Relaxed surfaces of Co17Al15 (P4/mmm)

Miller indices refer to the conventional cell with roughly a = 2.8 Å, c = 45.2 Å. A slab's termination, or an adsorbate's site, needn't be the most stable one. Unless it was free, the lattice is the bulk crystal's, which may come from another functional.

A (001) slab (30 Al and 34 Co atoms, net moment 0.6 μB), relaxed in r2SCAN with the first 57 atoms held:
64
Lattice="2.8354 0 0 0 2.8354 0 0 0 102.7523" pbc="T T F"
Co 1.418 1.418 11.256
Al 0 0 12.663
Co 1.418 1.418 14.069
Al 0 0 15.474
Co 1.418 1.418 16.879
Al 0 0 18.283
Co 1.418 1.418 19.689
Al 0 0 21.092
Co 1.418 1.418 22.5
Al 0 0 23.897
Co 1.418 1.418 25.309
Al 0 0 26.716
Co 1.418 1.418 28.123
Al 0 0 29.535
Co 1.418 1.418 30.932
Al 0 0 32.34
Co 1.418 1.418 33.743
Al 0 0 35.149
Co 1.418 1.418 36.553
Al 0 0 37.958
Co 1.418 1.418 39.363
Al 0 0 40.769
Co 1.418 1.418 42.176
Al 0 0 43.578
Co 1.418 1.418 44.999
Al 0 0 46.422
Co 1.418 1.418 47.918
Co 0 0 49.273
Co 1.418 1.418 50.628
Al 0 0 52.124
Co 1.418 1.418 53.547
Al 0 0 54.968
Co 1.418 1.418 56.37
Al 0 0 57.777
Co 1.418 1.418 59.183
Al 0 0 60.588
Co 1.418 1.418 61.993
Al 0 0 63.397
Co 1.418 1.418 64.803
Al 0 0 66.206
Co 1.418 1.418 67.614
Al 0 0 69.011
Co 1.418 1.418 70.423
Al 0 0 71.83
Co 1.418 1.418 73.237
Al 0 0 74.649
Co 1.418 1.418 76.046
Al 0 0 77.454
Co 1.418 1.418 78.857
Al 0 0 80.263
Co 1.418 1.418 81.667
Al 0 0 83.072
Co 1.418 1.418 84.477
Al 0 0 85.883
Co 1.418 1.418 87.29
Al 0 0 88.692
Co 1.418 1.418 90.113
Al 0 0 7.059
Co 1.418 1.418 8.353
Al 0 0 9.822
Al 0 0 91.532
Co 1.418 1.418 92.997
Co 0 0 94.411
Co 1.418 1.418 95.663
